Relaxed crystal structures

LaAl3C3 (Pm-3n), relaxed in r2SCAN:
{"group": "Pm-3n", "cell": {"a": 5.705}, "sites": [["La", "2a", 0, 0, 0], ["Al", "6c", 0.25, 0, 0.5], ["C", "6d", 0.25, 0.5, 0]]}

AcAl3C3 (Pm-3n), relaxed in r2SCAN:
{"group": "Pm-3n", "cell": {"a": 5.765}, "sites": [["Ac", "2a", 0, 0, 0], ["Al", "6c", 0.25, 0, 0.5], ["C", "6d", 0.25, 0.5, 0]]}

SrAl2SiC3 (P42/mmc), relaxed in r2SCAN:
{"group": "P4_2/mmc", "cell": {"a": 5.654, "c": 5.64}, "sites": [["Sr", "2c", 0, 0.5, 0], ["Si", "2e", 0, 0, 0.25], ["Al", "4k", 0.2555, 0.5, 0.5], ["C", "4j", 0.2368, 0, 0], ["C", "2f", 0.5, 0.5, 0.25]]}

Al4C3 (Fd-3m), relaxed in r2SCAN:
{"group": "Fd-3m", "origin": 2, "cell": {"a": 8.551}, "sites": [["C", "8a", 0.125, 0.125, 0.125], ["C", "16d", 0.5, 0.5, 0.5], ["Al", "32e", 0.2615, 0.2615, 0.2615]]}

Ga2Al2C3 (F-43m), relaxed in r2SCAN:
{"group": "F-43m", "cell": {"a": 8.646}, "sites": [["C", "4a", 0, 0, 0], ["C", "4c", 0.25, 0.25, 0.25], ["C", "16e", 0.6235, 0.6235, 0.6235], ["Al", "16e", 0.387, 0.387, 0.387], ["Ga", "16e", 0.8653, 0.8653, 0.8653]]}
